Relaxed surfaces of UReB4 (P2/m)

Miller indices refer to the conventional cell with roughly a = 6.0 Å, b = 3.7 Å, c = 8.5 Å, beta = 91.4°. A slab's termination, or an adsorbate's site, needn't be the most stable one. Unless it was free, the lattice is the bulk crystal's, which may come from another functional.

A (013) slab (120 B, 30 Re and 30 U atoms), relaxed in r2SCAN:
180
Lattice="12.0102 0 0 0.0595 13.8417 0 0 0 25.4383" pbc="T T F"
B 0.679 0.945 7.881
B 6.684 0.945 7.881
B 2.353 0.952 7.873
B 8.358 0.952 7.873
U 0.073 8.33 7.878
U 6.078 8.33 7.878
B 1.661 10.291 7.892
B 7.667 10.291 7.892
U 1.523 3.573 8.047
U 7.528 3.573 8.047
B 5.933 5.687 8.034
B 11.938 5.687 8.034
Re 1.594 12.775 8.115
Re 7.599 12.775 8.115
B 3.05 5.675 8.173
B 9.055 5.675 8.173
B 4.559 10.345 8.165
B 10.564 10.345 8.165
U 4.59 13.147 8.45
U 10.595 13.147 8.45
B 1.542 6.275 8.532
B 7.547 6.275 8.532
Re 3.235 8.669 8.496
Re 9.24 8.669 8.496
B 0.161 10.882 8.526
B 6.166 10.882 8.526
B 3.031 10.969 8.571
B 9.036 10.969 8.571
B 3.59 1.883 8.724
B 5.436 1.884 8.731
B 9.596 1.883 8.724
B 11.441 1.884 8.731
Re 4.524 4.086 8.675
Re 10.529 4.086 8.675
B 4.461 6.458 8.662
B 10.466 6.458 8.662
B 1.589 7.463 9.886
B 7.594 7.463 9.886
B 0.612 11.923 9.967
B 6.617 11.923 9.967
B 2.512 11.951 10.011
B 8.517 11.951 10.011
B 3.089 2.839 10.135
B 9.095 2.839 10.135
B 5.951 2.889 10.146
B 11.957 2.889 10.146
B 4.542 7.575 10.1
B 10.547 7.575 10.1
Re 1.515 9.845 10.192
Re 7.52 9.845 10.192
U 1.519 0.671 10.356
U 7.524 0.671 10.356
U 0.047 5.494 10.48
U 6.052 5.494 10.48
Re 3.104 5.63 10.514
Re 9.109 5.63 10.514
B 0.137 8.065 10.728
B 6.142 8.065 10.728
U 4.537 10.241 10.737
U 10.542 10.241 10.737
Re 4.539 1.105 10.798
Re 10.544 1.105 10.798
B 1.583 3.408 10.786
B 7.588 3.408 10.786
B 2.996 8.018 10.779
B 9.001 8.018 10.779
B 4.468 3.543 10.926
B 10.473 3.543 10.926
B 5.499 12.805 11.036
B 11.504 12.805 11.036
B 3.631 12.813 11.061
B 9.636 12.813 11.061
B 1.603 4.513 12.218
B 7.608 4.513 12.218
B 0.611 9.091 12.161
B 2.508 9.089 12.163
B 6.616 9.091 12.161
B 8.513 9.089 12.163
B 3.082 0.004 12.417
B 5.927 0.019 12.406
B 9.087 0.004 12.417
B 11.933 0.019 12.406
B 4.485 4.656 12.351
B 10.49 4.656 12.351
Re 1.501 6.971 12.401
Re 7.507 6.971 12.401
U 1.565 11.651 12.542
U 7.57 11.651 12.542
U 0.03 2.592 12.719
Re 3.032 2.592 12.719
U 6.035 2.592 12.719
Re 9.037 2.592 12.719
U 4.56 7.375 12.896
U 10.565 7.375 12.896
B 0.137 5.165 13.032
B 2.983 5.18 13.021
B 6.142 5.165 13.032
B 8.988 5.18 13.021
Re 4.623 12.054 13.037
Re 10.628 12.054 13.037
B 1.58 0.528 13.087
B 7.585 0.528 13.087
B 4.462 0.67 13.22
B 10.467 0.67 13.22
B 3.616 9.936 13.275
B 5.513 9.934 13.277
B 9.622 9.936 13.275
B 11.518 9.934 13.277
B 0.625 6.221 14.402
B 2.493 6.212 14.377
B 6.63 6.221 14.402
B 8.499 6.212 14.377
B 1.596 1.64 14.513
B 7.602 1.64 14.513
Re 1.526 4.079 14.64
Re 7.531 4.079 14.64
B 4.481 1.776 14.652
B 10.486 1.776 14.652
U 1.587 8.784 14.701
U 7.592 8.784 14.701
B 3.128 11.007 14.659
B 5.987 10.96 14.71
B 9.133 11.007 14.659
B 11.992 10.96 14.71
Re 3.021 13.395 14.924
Re 9.026 13.395 14.924
U 0.072 13.531 14.958
U 6.077 13.531 14.958
U 4.546 4.513 15.082
U 10.551 4.513 15.082
Re 4.609 9.181 15.246
Re 10.614 9.181 15.246
B 0.113 2.294 15.293
B 2.975 2.345 15.303
B 6.118 2.294 15.293
B 8.98 2.345 15.303
B 1.582 11.45 15.338
B 7.587 11.45 15.338
B 3.613 7.074 15.427
B 9.618 7.074 15.427
B 5.512 7.102 15.471
B 11.518 7.102 15.471
B 4.535 11.563 15.553
B 10.54 11.563 15.553
B 0.629 3.3 16.708
B 2.474 3.301 16.714
B 6.634 3.3 16.708
B 8.479 3.301 16.714
Re 1.541 1.098 16.763
Re 7.546 1.098 16.763
B 1.664 12.567 16.776
B 7.669 12.567 16.776
B 3.093 8.056 16.867
B 5.963 8.143 16.912
B 9.098 8.056 16.867
B 11.968 8.143 16.912
Re 2.89 10.356 16.942
Re 8.895 10.356 16.942
B 4.583 12.75 16.906
B 10.588 12.75 16.906
U 1.534 5.879 16.988
U 7.539 5.879 16.988
Re 4.53 6.251 17.323
Re 10.535 6.251 17.323
B 1.565 8.68 17.273
B 7.57 8.68 17.273
B 3.075 13.35 17.266
B 9.08 13.35 17.266
U 4.542 1.611 17.391
U 10.547 1.611 17.391
B 0.191 13.338 17.405
B 6.196 13.338 17.405
B 4.463 8.734 17.546
B 10.468 8.734 17.546
B 3.712 4.232 17.565
B 5.385 4.238 17.558
B 9.717 4.232 17.565
B 11.391 4.238 17.558
U 0.046 10.695 17.561
U 6.051 10.695 17.561

A (211) slab (120 B, 30 Re and 30 U atoms), relaxed in r2SCAN:
180
Lattice="9.2234 0 0 3.371 17.9735 0 0 0 25.7311" pbc="T T F"
B 2.851 3.557 7.866
B 1.559 7.736 7.856
B 9.148 12.543 7.866
B 7.856 16.723 7.856
B 9.25 7.05 7.982
B 6.324 16.037 7.982
U 2.479 0.863 8.11
U 5.297 2.734 8.068
Re 1.645 5.59 8.119
U 8.776 9.85 8.11
U 2.371 11.721 8.068
Re 7.943 14.577 8.119
B 6.84 0.515 8.187
B 3.913 9.502 8.187
B 9.323 2.118 8.387
B 3.81 4.851 8.445
B 5.434 5.288 8.355
B 6.397 11.105 8.387
B 10.108 13.838 8.445
B 11.731 14.275 8.355
B 5.15 0.159 8.55
B 1.289 3.332 8.587
Re 3.721 7.274 8.634
B 2.224 9.146 8.55
B 7.586 12.319 8.587
Re 10.019 16.261 8.634
U 8.084 4.703 8.695
U 5.158 13.69 8.695
B 7.689 1.953 8.823
B 4.763 10.94 8.823
Re 8.929 0.001 8.924
B 6.199 6.679 8.906
B 7.806 7.437 8.917
Re 6.002 8.988 8.924
B 3.273 15.666 8.906
B 4.88 16.424 8.917
B 4.345 1.033 9.993
B 2.918 5.355 9.988
B 10.642 10.02 9.993
B 9.215 14.341 9.988
Re 3.078 3.038 10.13
B 1.294 4.552 10.059
Re 9.375 12.025 10.13
B 7.591 13.539 10.059
B 6.882 2.832 10.308
B 3.955 11.819 10.308
B 5.309 7.167 10.387
U 10.243 7.317 10.389
B 7.82 8.657 10.371
B 11.606 16.154 10.387
U 7.316 16.304 10.389
B 4.894 17.644 10.371
Re 5.275 4.694 10.643
Re 11.572 13.68 10.643
U 6.749 0.289 10.658
U 3.822 9.275 10.658
B 2.771 0.837 10.838
B 5.253 2.346 10.772
B 9.068 9.823 10.838
B 2.327 11.333 10.772
B 3.653 6.652 10.857
B 9.95 15.639 10.857
U 9.536 2.164 10.961
U 6.609 11.151 10.961
Re 7.494 6.487 11.097
Re 4.568 15.474 11.097
B 7.634 4.077 11.247
B 9.232 4.898 11.226
B 6.237 8.485 11.179
B 4.708 13.063 11.247
B 6.306 13.885 11.226
B 3.311 17.472 11.179
B 4.316 2.94 12.145
B 10.613 11.927 12.145
B 2.738 2.099 12.247
B 9.035 11.086 12.247
B 2.863 7.533 12.332
B 9.16 16.52 12.332
Re 4.5 0.546 12.374
Re 10.797 9.533 12.374
B 8.392 0.347 12.638
B 6.692 4.683 12.574
U 2.428 4.849 12.571
B 9.238 6.165 12.607
B 5.466 9.334 12.638
B 3.765 13.67 12.574
U 8.725 13.835 12.571
B 6.312 15.152 12.607
Re 6.719 2.26 12.866
U 5.256 6.753 12.866
Re 3.793 11.247 12.866
U 11.553 15.74 12.866
B 5.046 4.173 13.093
B 10.497 7.342 13.124
B 11.344 13.16 13.093
B 7.571 16.328 13.124
U 8.084 8.658 13.16
B 3.82 8.824 13.157
U 5.158 17.645 13.16
B 10.118 17.811 13.157
Re 8.938 3.974 13.357
B 7.649 5.974 13.399
Re 6.012 12.961 13.357
B 4.723 14.96 13.399
B 1.477 2.421 13.484
B 7.774 11.408 13.484
B 9.122 1.58 13.586
B 6.196 10.567 13.586
B 5.804 0.444 14.484
B 10.503 8.609 14.505
B 2.878 9.43 14.484
B 7.577 17.596 14.505
B 4.275 5.022 14.552
Re 3.018 7.02 14.634
B 10.572 14.009 14.552
Re 9.315 16.007 14.634
U 3.903 2.356 14.77
U 10.2 11.343 14.77
B 1.444 3.684 14.893
B 6.859 6.855 14.874
B 7.741 12.67 14.893
B 3.933 15.841 14.874
B 8.185 2.174 14.959
B 5.259 11.161 14.959
U 6.69 4.232 15.073
Re 5.237 8.813 15.088
U 3.763 13.218 15.073
Re 11.534 17.8 15.088
U 9.493 6.19 15.342
B 5.203 6.34 15.344
U 6.567 15.176 15.342
B 11.501 15.326 15.344
B 6.557 1.688 15.423
B 2.692 4.85 15.36
B 3.63 10.675 15.423
B 8.99 13.837 15.36
Re 1.137 1.482 15.601
Re 7.434 10.469 15.601
B 9.094 3.487 15.738
B 7.594 8.152 15.743
B 9.218 8.955 15.672
B 6.167 12.474 15.738
B 4.668 17.139 15.743
B 6.292 17.942 15.672
Re 4.51 4.519 16.807
B 2.706 6.07 16.814
B 4.313 6.828 16.825
Re 10.807 13.506 16.807
B 9.003 15.057 16.814
B 10.61 15.815 16.825
B 5.749 2.567 16.908
B 2.823 11.554 16.908
U 2.428 8.804 17.036
U 8.725 17.791 17.036
B 2.926 1.188 17.144
Re 6.79 6.233 17.097
B 9.223 10.175 17.144
Re 3.864 15.22 17.097
B 8.288 4.361 17.181
B 5.362 13.348 17.181
B 4.115 2.402 17.344
B 6.702 8.656 17.286
B 10.413 11.389 17.344
B 3.775 17.643 17.286
B 5.078 8.219 17.376
B 11.375 17.206 17.376
B 6.599 4.005 17.544
B 3.672 12.992 17.544
U 1.736 3.657 17.621
Re 8.866 7.917 17.612
U 8.033 12.644 17.621
Re 5.94 16.903 17.612
U 8.141 1.786 17.663
B 1.262 6.457 17.749
U 5.215 10.773 17.663
B 7.559 15.443 17.749
B 1.364 0.964 17.865
B 8.953 5.771 17.875
B 7.661 9.95 17.865
B 6.027 14.757 17.875

A (21-1) slab (120 B, 30 Re and 30 U atoms), relaxed in r2SCAN:
180
Lattice="9.2234 0 0 -3.5261 18.0233 0 0 0 25.7513" pbc="T T F"
B 7.709 5.844 7.808
B 1.335 14.855 7.808
B 6.18 1.395 7.936
B -0.194 10.407 7.936
B -0.053 5.112 8.006
B 2.796 14.124 8.006
Re 7.489 3.678 8.09
U 5.22 5.262 8.06
U 0.319 7.866 8.111
Re 1.114 12.689 8.09
U -1.155 14.273 8.06
U 3.168 16.878 8.111
B 3.613 3.098 8.25
B 6.461 12.109 8.25
B 9.08 0.175 8.39
B 5.296 7.78 8.397
B 2.706 9.187 8.39
B -1.079 16.792 8.397
B 5.285 2.703 8.481
B -1.09 11.715 8.481
Re 3.838 0.858 8.605
B 7.806 1.332 8.607
B 6.891 7.225 8.594
Re 6.687 9.869 8.605
B 1.431 10.343 8.607
B 0.516 16.237 8.594
U 1.019 2.703 8.704
U 3.867 11.714 8.704
B 1.514 0.099 8.818
B 4.363 9.111 8.818
B 1.353 5.5 8.961
Re 3.187 7.124 8.971
B 4.202 14.512 8.961
Re 6.036 16.136 8.971
B 2.892 4.585 9.076
B 5.74 13.597 9.076
B 6.226 3.434 9.915
B -0.148 12.446 9.915
B 7.646 8.004 9.997
B 1.271 17.016 9.997
B 7.806 2.562 10.056
B 1.431 11.573 10.056
Re 6.087 1.081 10.227
Re -0.288 10.093 10.227
B 2.209 0.806 10.353
B 3.852 5.314 10.395
U 8.098 5.363 10.381
B 1.293 6.702 10.375
B 5.058 9.817 10.353
B -2.523 14.325 10.395
U 1.724 14.374 10.381
B 4.142 15.714 10.375
Re 5.37 7.133 10.634
Re -1.004 16.145 10.634
U 3.863 2.784 10.682
U 6.712 11.796 10.682
B 3.842 0.218 10.798
B 0.004 7.834 10.83
B 6.691 9.229 10.798
B 2.852 16.845 10.83
B 5.474 4.783 10.881
B -0.9 13.795 10.881
U 8.825 0.157 10.978
U 2.45 9.169 10.978
Re 1.628 4.494 11.078
Re 4.476 13.506 11.078
B -0.141 2.948 11.241
B 2.889 6.53 11.185
B 2.707 11.959 11.241
B 5.738 15.542 11.185
B 1.452 2.134 11.321
B 4.301 11.145 11.321
B 4.808 0.913 12.179
B -1.567 9.925 12.179
B 6.397 0.082 12.271
B 6.222 5.51 12.282
B 0.023 9.093 12.271
B -0.153 14.522 12.282
Re 7.5 7.568 12.431
Re 1.125 16.58 12.431
U 6.659 2.87 12.576
B -0.133 4.207 12.64
B 3.635 7.272 12.566
U 0.285 11.881 12.576
B 2.716 13.218 12.64
B -2.74 16.283 12.566
B 2.376 2.794 12.718
B 5.224 11.806 12.718
U 2.407 0.266 12.876
Re 3.832 4.771 12.876
U 5.256 9.277 12.876
Re -2.543 13.783 12.876
B 5.288 6.749 13.033
B -1.087 15.76 13.033
B 7.796 5.336 13.111
B 1.421 14.348 13.111
B 4.029 2.271 13.186
U 1.004 6.673 13.175
B 6.877 11.283 13.186
U 3.853 15.685 13.175
Re 0.163 1.974 13.32
Re 3.012 10.986 13.32
B 7.641 0.45 13.481
B 1.442 4.033 13.469
B 1.266 9.461 13.481
B 4.29 13.045 13.469
B 2.856 8.63 13.573
B 5.704 17.641 13.573
B 6.211 7.409 14.43
B -0.163 16.421 14.43
B 7.805 6.595 14.511
B 1.43 15.607 14.511
B 4.774 3.013 14.566
B -1.6 12.024 14.566
Re 6.035 5.048 14.673
Re -0.339 14.06 14.673
U 5.213 0.374 14.773
U -1.161 9.385 14.773
B 7.66 1.709 14.922
B 2.189 4.759 14.871
B 1.285 10.721 14.922
B 5.038 13.771 14.871
B 0.973 0.313 14.953
B 3.821 9.325 14.953
Re 2.293 2.41 15.118
U 3.8 6.758 15.07
Re 5.142 11.421 15.118
U -2.575 15.77 15.07
B 6.37 2.84 15.377
U -0.435 4.18 15.371
B 3.812 4.229 15.356
B 5.454 8.737 15.398
B -0.005 11.852 15.377
B -2.563 13.241 15.356
U 2.414 13.192 15.371
B -0.92 17.749 15.398
Re 1.577 8.462 15.524
Re 4.425 17.473 15.524
B -0.142 6.981 15.695
B 2.706 15.993 15.695
B 0.017 1.539 15.755
B 1.437 6.108 15.836
B 2.866 10.55 15.755
B 4.286 15.12 15.836
B 4.771 4.957 16.675
B -1.603 13.969 16.675
Re 4.476 2.418 16.781
B 6.31 4.043 16.791
Re -1.899 11.43 16.781
B -0.064 13.054 16.791
B 3.301 0.432 16.933
B 6.149 9.444 16.933
U 6.645 6.84 17.047
U 0.27 15.852 17.047
B -0.142 8.211 17.144
Re 3.825 8.685 17.146
B 2.706 17.223 17.144
Re -2.549 17.697 17.146
B 0.773 2.318 17.158
B 3.621 11.33 17.158
B 2.379 6.84 17.27
B 5.227 15.851 17.27
B 4.958 0.356 17.361
B 2.368 1.762 17.354
B -1.417 9.368 17.361
B 5.216 10.774 17.354
B 4.051 6.445 17.501
B -2.324 15.457 17.501
U 7.344 1.676 17.64
U 0.969 10.688 17.64
U 2.444 4.281 17.692
B 7.716 4.43 17.746
Re 0.174 5.865 17.661
U 5.292 13.293 17.692
B 1.342 13.442 17.746
Re 3.023 14.877 17.661
B 1.483 8.147 17.815
B 4.332 17.159 17.815
B -0.046 3.699 17.943
B 2.803 12.711 17.943

A (11-1) slab (96 B, 24 Re and 24 U atoms), relaxed in r2SCAN:
144
Lattice="9.2234 0 0 2.8099 13.77 0 0 0 27.1718" pbc="T T F"
U 9.533 3.146 8.136
B 2.567 4.358 8.075
B 1.434 5.561 8.1
U 10.933 9.984 8.128
B 6.603 9.864 8.314
Re 7.984 11.544 8.278
B 5.263 3.127 8.434
B 9.135 7.962 8.513
B 7.713 1.168 8.564
B 4.346 4.47 8.702
B 5.778 11.246 8.743
B 10.658 7.274 8.79
U 6.596 7.455 8.79
B 8.293 9.434 8.809
B 9.181 0.499 8.918
U 5.275 0.683 8.858
B 6.882 2.675 8.86
Re 3.173 2.627 9.156
Re 8.939 5.919 9.346
Re 4.567 9.493 9.253
Re 10.361 12.898 9.332
B 6.468 12.55 9.576
B 1.358 1.199 9.687
B 5.05 5.649 9.68
B 2.751 8.045 9.728
B 7.669 3.938 9.813
B 9.099 10.708 9.921
B 2.931 0.437 10.05
B 4.315 7.303 10.121
B 6.749 5.332 10.214
U 3.872 12.219 10.288
B 8.148 12.222 10.273
U 2.511 5.385 10.375
B 1.309 2.799 10.647
B 2.701 9.665 10.634
Re 6.92 10.214 10.606
Re 5.33 3.423 10.703
B 9.26 4.021 10.708
B 10.688 10.903 10.689
U 9.563 8.384 11.041
B 3.897 1.498 11.092
U 8.143 1.564 11.085
B 5.32 8.418 11.07
B 7.676 6.461 11.223
B 9.112 13.358 11.207
B 2.924 2.909 11.429
B 4.286 9.789 11.468
B 9.253 5.681 11.614
B 10.689 12.569 11.596
B 5.53 1.163 11.699
B 6.945 8.054 11.681
Re 1.661 0.937 11.999
Re 3.062 7.835 12.046
U 6.697 12.966 12.124
U 5.31 6.101 12.152
Re 7.527 4.312 12.258
Re 8.949 11.197 12.266
B 3.672 4.068 12.486
B 5.064 10.971 12.483
B 10.525 6.414 12.644
B 11.935 13.315 12.62
B 6.273 2.313 12.788
B 7.677 9.197 12.784
B 2.893 5.672 12.992
B 4.291 12.557 12.997
B 5.326 3.733 13.1
B 6.726 10.62 13.09
U 1.048 3.704 13.265
U 2.447 10.596 13.267
B 10.524 8.068 13.55
Re 5.301 8.727 13.548
B 9.121 1.181 13.558
Re 3.848 1.762 13.628
B 7.847 2.421 13.626
B 9.25 9.308 13.618
U 8.099 6.785 13.91
U 9.511 13.663 13.909
B 3.822 6.756 14.076
B 5.232 13.639 14.085
B 6.255 4.817 14.183
B 7.667 11.702 14.179
B 1.471 1.292 14.392
B 2.875 8.176 14.388
B 7.846 4.075 14.532
B 9.247 10.943 14.556
B 5.476 6.421 14.69
B 6.894 13.288 14.693
Re 1.621 6.177 14.918
Re 3.009 13.062 14.91
U 3.838 4.388 15.024
Re 6.086 2.654 15.13
U 5.261 11.293 15.051
Re 7.487 9.552 15.176
B 2.203 2.435 15.495
B 3.617 9.326 15.477
B 9.118 4.808 15.561
B 10.493 11.69 15.58
B 4.862 0.7 15.708
B 6.224 7.58 15.747
B 1.472 4.028 15.953
B 2.845 10.901 15.969
B 3.828 2.071 16.106
U 8.809 2.105 16.135
U 10.228 8.924 16.091
B 5.251 8.991 16.083
B 6.447 0.824 16.542
B 9.112 6.468 16.468
Re 3.817 7.066 16.473
B 7.839 7.69 16.528
B 10.494 13.356 16.487
Re 2.228 0.275 16.57
U 6.637 5.104 16.801
B 3.81 12.037 16.902
U 8.086 12.04 16.887
B 2.399 5.157 16.962
B 4.833 3.186 17.055
B 6.217 10.052 17.126
B 2.859 13.551 17.255
B 6.397 2.444 17.448
B 1.479 6.551 17.364
B 4.098 4.841 17.496
B 7.79 9.29 17.489
B 5.49 11.709 17.599
Re 9.432 4.57 17.83
Re 10.82 11.361 17.844
Re 4.581 0.996 17.923
Re 5.975 7.862 18.019
B 2.266 7.814 18.316
U 3.873 9.806 18.318
B 9.191 9.991 18.257
B 0.855 1.056 18.366
U 2.552 3.035 18.387
B 7.714 3.215 18.386
B 6.18 13.013 18.432
B 4.802 6.019 18.474
B 10.659 9.321 18.611
B 9.236 2.528 18.663
B 3.885 7.362 18.741
B 2.545 0.625 18.862
Re 3.974 12.715 18.898
U 7.439 0.505 19.048
U 8.838 7.343 19.04
B 7.714 4.929 19.076
B 6.581 6.132 19.101

A (11-3) slab (72 B, 18 Re and 18 U atoms, net moment 0.2 μB), relaxed in r2SCAN with the first 39 atoms held:
108
Lattice="7.0269 0 0 1.3928 12.6433 0 0 0 27.7241" pbc="T T F"
B 6.018 2.738 11.607
B 7.425 3.935 11.657
U 5.157 5.164 11.889
B 2.89 6.393 12.12
B 4.297 7.59 12.17
B 3.577 1.635 12.598
U 2.003 8.968 12.591
B 6.329 9.655 12.616
B 1.855 11.724 12.592
Re 5.769 0.646 12.701
B 4.761 2.867 12.889
Re 2.591 4.007 12.933
B 7.448 5.146 12.978
Re 6.441 7.367 13.166
B 1.606 6.378 13.269
B 4.72 8.933 13.274
B 7.274 11.001 13.25
U 4.572 11.689 13.276
B 0.886 0.423 13.696
B 2.293 1.62 13.746
U 7.052 2.849 13.978
B 4.785 4.078 14.209
B 6.192 5.275 14.26
U 3.898 6.653 14.68
B 1.197 7.34 14.705
B 3.75 9.409 14.681
B 6.865 11.963 14.687
Re 2.03 10.974 14.79
B 6.656 0.552 14.978
Re 4.486 1.691 15.022
B 2.316 2.831 15.067
Re 1.309 5.052 15.255
B 2.142 8.686 15.34
B 3.501 4.063 15.358
B 6.615 6.618 15.364
U 6.467 9.374 15.365
B 4.173 10.751 15.785
B 5.581 11.948 15.836
U 1.92 0.534 16.067
U 1.457 9.717 7.526
B 6.353 11.023 8.124
B 7.655 12.082 8.142
U 3.872 0.933 8.455
B 3.572 3.701 8.515
B 1.192 1.487 8.63
B 6.96 6.172 8.688
B 0.943 7.505 8.75
Re 1.918 5.204 8.758
B 3.745 9.806 8.838
Re 6.057 9.003 8.938
B 6.614 0.874 9.022
B 4.895 11.035 9.036
Re 2.683 11.99 9.01
B 2.104 2.902 9.062
U 6.434 3.636 9.103
B 4.138 4.992 9.543
B 5.556 6.21 9.578
U 3.339 7.462 9.61
B 1.077 8.739 10.014
B 2.448 9.884 10.047
B 5.601 1.373 10.496
B 1.721 3.853 10.539
B 4.473 11.958 10.545
Re 3.895 2.936 10.643
U 7.155 11.265 10.581
B 2.845 5.187 10.783
Re 0.742 6.554 10.866
B 5.547 7.47 10.877
Re 4.54 9.672 11.093
B 4.016 0.66 11.162
U 1.288 1.336 11.211
B 6.774 8.684 11.162
B 2.845 11.229 11.176
B 6.694 1.775 16.309
B 1.05 2.966 16.361
U 5.788 4.391 16.767
B 3.056 5.033 16.8
B 5.613 7.13 16.775
B 1.69 9.669 16.803
Re 3.906 8.674 16.858
B 2.934 10.87 17.072
Re 7.746 11.79 17.081
B 4.245 0.497 17.174
Re 3.181 2.763 17.314
B 5.351 1.851 17.41
B 3.985 6.387 17.398
U 1.286 7.082 17.393
B 1.463 4.314 17.458
B 5.991 8.469 17.932
B 7.383 9.61 17.975
B 2.948 0.702 18.4
U 5.135 10.853 18.418
B 2.938 12.146 18.359
U 0.641 2.03 18.853
B 4.962 2.793 18.902
B 7.477 4.797 18.932
Re 5.752 6.365 18.943
B 3.555 7.278 18.939
Re 2.433 9.271 19.021
B 4.668 8.505 19.069
Re 5.199 0.459 19.18
B 7.562 10.833 19.175
B 5.842 4.234 19.334
B 1.557 12.105 19.286
B 3.508 1.984 19.43
U 3.178 4.756 19.517
B 0.848 6.211 19.742
B 2.012 7.381 19.818

A (210) slab (120 B, 30 Re and 30 U atoms), relaxed in r2SCAN with the first 68 atoms held:
180
Lattice="12.6635 0 0 1.3874 12.6439 0 0 0 26.3454" pbc="T T F"
B 4.746 1.105 11.193
B 10.689 1.511 11.169
U 0.642 2.205 11.233
U 5.713 3.632 11.243
Re 9.645 6.301 11.225
B 11.772 7.427 11.193
B 5.051 7.833 11.169
U 7.668 8.527 11.233
U 12.738 9.954 11.243
Re 4.006 12.623 11.225
B 8.33 4.326 11.307
B 1.609 4.733 11.283
Re 3.736 5.858 11.251
B 2.692 10.648 11.307
B 8.635 11.055 11.283
Re 10.762 12.18 11.251
B 2.978 3.666 11.661
B 7.413 5.816 11.68
B 10.004 9.988 11.661
B 1.775 12.138 11.68
B 1.563 6.1 12.347
B 8.589 12.422 12.347
B 6.016 1.122 12.359
U 8.458 1.981 12.397
B 10.9 2.84 12.436
B 9.715 4.184 12.448
Re 11.971 5.142 12.397
B 13.041 7.444 12.359
U 2.82 8.303 12.397
B 5.262 9.162 12.436
B 4.076 10.506 12.448
Re 6.333 11.464 12.397
B 1.274 0.296 13.133
B 3.865 4.468 13.115
B 8.3 6.618 13.133
B 10.89 10.79 13.115
Re 7.541 4.426 13.544
B 9.669 5.551 13.512
B 2.948 5.958 13.488
Re 1.903 10.748 13.544
B 4.031 11.873 13.512
B 9.973 12.28 13.488
U 11.203 0.33 13.552
U 3.61 1.756 13.561
B 6.227 2.451 13.625
B 12.17 2.857 13.601
Re 1.633 3.983 13.569
U 5.565 6.652 13.552
U 10.635 8.078 13.561
B 13.253 8.773 13.625
B 6.532 9.179 13.601
Re 8.659 10.305 13.569
B 0.875 1.79 13.98
B 5.31 3.94 13.998
B 7.901 8.112 13.98
B 12.335 10.262 13.998
U 6.355 0.105 14.716
Re 9.868 3.266 14.716
B 12.124 4.224 14.666
B 10.938 5.568 14.677
U 0.717 6.427 14.716
Re 4.23 9.588 14.716
B 6.486 10.546 14.666
B 5.3 11.89 14.677
B 8.797 0.965 14.755
B 7.612 2.308 14.766
B 3.159 7.287 14.755
B 1.973 8.63 14.766
U 12.566 5.666 7.499
U 6.928 11.988 7.499
B 11.219 3.386 7.755
B 10.13 4.676 7.829
B 5.581 9.708 7.755
B 4.492 10.998 7.829
B 7.953 0.302 7.983
B 6.881 1.536 7.989
B 2.315 6.624 7.983
B 1.243 7.858 7.989
Re 9.076 2.661 8.124
Re 3.438 8.983 8.124
B 1 1.91 8.713
B 6.849 3.069 8.666
B 12.797 3.366 8.686
B 5.467 4.033 8.689
B 8.026 8.232 8.713
B 1.211 9.391 8.666
B 7.159 9.688 8.686
B 12.492 10.355 8.689
B 9.443 0.36 8.784
B 3.805 6.682 8.784
U 2.777 4.126 8.932
U 7.821 5.516 8.916
B 10.445 6.187 8.9
U 9.802 10.448 8.932
U 2.183 11.838 8.916
B 4.807 12.509 8.9
Re 11.481 1.508 8.973
Re 4.901 1.922 8.998
Re 5.843 7.83 8.973
Re 11.927 8.244 8.998
B 2.53 1.381 9.311
B 5.088 5.595 9.306
B 9.555 7.703 9.311
B 12.113 11.917 9.306
B 13.002 4.736 10.04
B 11.83 6.075 10.024
B 7.364 11.058 10.04
B 6.192 12.397 10.024
B 9.235 1.622 10.081
B 8.096 3.004 10.082
U 10.589 3.85 10.136
B 3.597 7.944 10.081
B 2.458 9.326 10.082
U 4.951 10.172 10.136
Re 6.966 0.571 10.159
Re 1.328 6.893 10.159
B 11.597 0.013 10.791
B 3.365 2.167 10.791
B 5.959 6.335 10.791
B 10.391 8.489 10.791
B 1.768 2.608 15.429
B 8.794 8.93 15.429
B 6.22 4.735 15.453
B 13.245 11.057 15.453
Re 5.437 2.561 15.826
B 0.851 4.094 15.808
U 3.498 4.806 15.795
U 8.543 6.218 15.818
Re 12.463 8.883 15.826
B 7.876 10.416 15.808
U 10.524 11.128 15.795
U 2.904 12.54 15.818
B 4.143 0.561 15.939
B 10.091 1.055 15.875
Re 12.188 2.123 15.869
B 7.598 3.66 15.86
B 11.168 6.883 15.939
B 4.453 7.377 15.875
Re 6.55 8.445 15.869
B 1.96 9.982 15.86
B 3.241 2.085 16.287
B 5.813 6.243 16.282
B 10.266 8.407 16.287
B 12.839 12.565 16.282
B 5.496 0.432 17.136
Re 7.659 1.31 17.076
B 8.858 3.703 17.068
B 1.063 5.414 17.102
B 12.521 6.754 17.136
Re 2.021 7.632 17.076
B 3.22 10.025 17.068
B 8.088 11.736 17.102
B 9.922 2.337 17.17
B 4.284 8.659 17.17
U 11.305 4.488 17.255
U 5.667 10.81 17.255
B 12.28 0.686 17.76
B 4.128 2.887 17.78
B 6.642 7.008 17.76
B 11.153 9.209 17.78
Re 10.001 0.236 17.981
Re 3.225 0.627 18.024
B 5.566 1.851 18.034
Re 4.363 6.558 17.981
Re 10.25 6.949 18.024
B 12.591 8.173 18.034
B 11.362 2.105 18.07
U 1.35 2.843 18.143
B 9.027 5.118 18.145
B 2.438 5.603 18.079
B 5.723 8.427 18.07
U 8.375 9.165 18.143
B 3.389 11.44 18.145
B 9.464 11.925 18.079
U 6.433 4.302 18.185
U 13.458 10.624 18.185
B 3.743 4.513 18.35
B 10.769 10.835 18.35
B 1.128 0.162 18.401
B 8.154 6.484 18.401
